Relaxed structures: Fm-3m Ag(111) on P63/mmc BaNiO3(10-10)

4 cells of Ag(111) on 1 of BaNiO3(10-10), with [1-21] along [0001]; the film is strained by −2.7% and −4.7% in the plane and +3.1% along its normal. The learned potential PET-MAD placed the film on the substrate, for up to three pairs of terminations. DFT then relaxed up to 6 Å on each side of the interface, with the rest of the substrate held and the rest of the film rigid, and the same atoms of each slab alone.

The strained slab of Fm-3m Ag(111) alone (Ag20), relaxed in r2SCAN+rVV10:
20
Lattice="4.7635 0 0 0 5.6156 0 0 0 23.04" pbc="T T F"
Ag 1.214 0.015 6.655
Ag 3.596 1.418 6.658
Ag 1.214 2.823 6.656
Ag 3.596 4.225 6.658
Ag 2.824 0.013 9.103
Ag 0.443 1.418 9.102
Ag 2.825 2.821 9.103
Ag 0.443 4.226 9.102
Ag 4.441 0.015 11.521
Ag 2.059 1.419 11.521
Ag 4.441 2.823 11.521
Ag 2.059 4.227 11.521
Ag 1.286 0.013 13.938
Ag 3.667 1.416 13.938
Ag 1.286 2.82 13.938
Ag 3.667 4.224 13.938
Ag 2.884 0.013 16.385
Ag 0.503 1.417 16.385
Ag 2.884 2.821 16.385
Ag 0.503 4.225 16.385
